Relaxed point defects in Pb2ZrTiO6 (P4mm)

Each is one defect in a periodic cell, named by the atoms that it adds and removes. Nearby atoms may have rearranged, and its site needn't be the most stable one. Unless it was free, the lattice is the bulk crystal's, which may come from another functional.

One interstitial Se atom (O48Pb16SeTi8Zr8), relaxed in r2SCAN with the lattice free:
81
Lattice="11.3216 -0.0105 -0.0235 -0.0105 11.3216 -0.0231 5.6363 5.636 8.7518" pbc="T T T"
Pb 8.394 5.709 -0.003
Pb 5.7 8.402 -0.003
Pb 11.255 8.434 0.028
Pb 8.425 11.264 0.028
Pb 5.676 2.787 0.06
Pb 2.778 5.685 0.06
O 9.831 1.462 1.517
O 4.189 4.197 1.542
O 9.811 4.18 1.544
O 7.088 7.097 1.522
O 9.822 7.114 1.502
O 1.453 9.839 1.517
O 4.171 9.82 1.544
O 7.106 9.83 1.502
O 9.844 9.853 1.519
O 7.161 1.385 1.585
O 7.101 4.173 1.571
O 4.164 7.11 1.571
O 1.376 7.17 1.586
O 1.507 1.515 1.798
Zr 11.38 11.389 1.811
O 4.311 1.555 1.859
O 1.546 4.32 1.859
Zr 5.604 5.612 1.944
Zr 11.31 5.591 1.946
Ti 8.477 8.485 1.929
Zr 5.582 11.319 1.946
Ti 8.447 2.805 2
Ti 2.797 8.455 2
Ti 2.823 2.831 2.144
O 8.482 2.8 3.741
O 2.791 8.49 3.741
O 8.442 8.45 3.687
O 11.446 11.455 3.784
O 2.869 2.878 3.938
O 5.529 5.537 3.894
O 11.254 5.63 3.908
O 5.621 11.263 3.908
Pb 11.418 8.436 4.189
Pb 8.427 11.427 4.189
Pb 8.453 5.556 4.337
Pb 5.547 8.461 4.337
Pb 14.053 11.344 4.328
Pb 11.336 14.062 4.328
Pb 14.117 5.52 4.392
Pb 5.511 14.125 4.392
O 9.908 9.916 5.29
O 7.063 7.072 5.641
O 9.823 7.104 5.758
Ti 8.545 8.553 5.797
O 7.096 9.831 5.758
O 12.737 9.831 5.829
O 9.822 12.745 5.829
O 7.103 4.172 5.946
O 4.163 7.111 5.946
O 12.72 7.105 5.882
O 7.096 12.729 5.883
O 12.733 12.742 5.9
O 4.174 4.183 6.029
O 9.79 4.192 5.955
O 12.743 4.181 5.977
O 4.184 9.798 5.955
O 4.173 12.752 5.977
Zr 11.254 11.263 6.208
Zr 11.264 5.642 6.267
Zr 5.662 5.671 6.288
Ti 14.069 8.447 6.258
Zr 5.633 11.273 6.267
Ti 8.438 14.078 6.258
Ti 14.11 14.119 6.328
O 9.246 9.254 7.428
O 14.053 8.467 8.022
O 8.458 14.062 8.022
O 14.064 14.073 8.084
O 11.298 11.307 8.193
O 5.74 5.749 8.271
O 11.19 5.681 8.266
Se 8.114 8.122 8.31
O 5.673 11.199 8.266
Pb 16.487 8.542 8.53
Pb 8.534 16.496 8.53
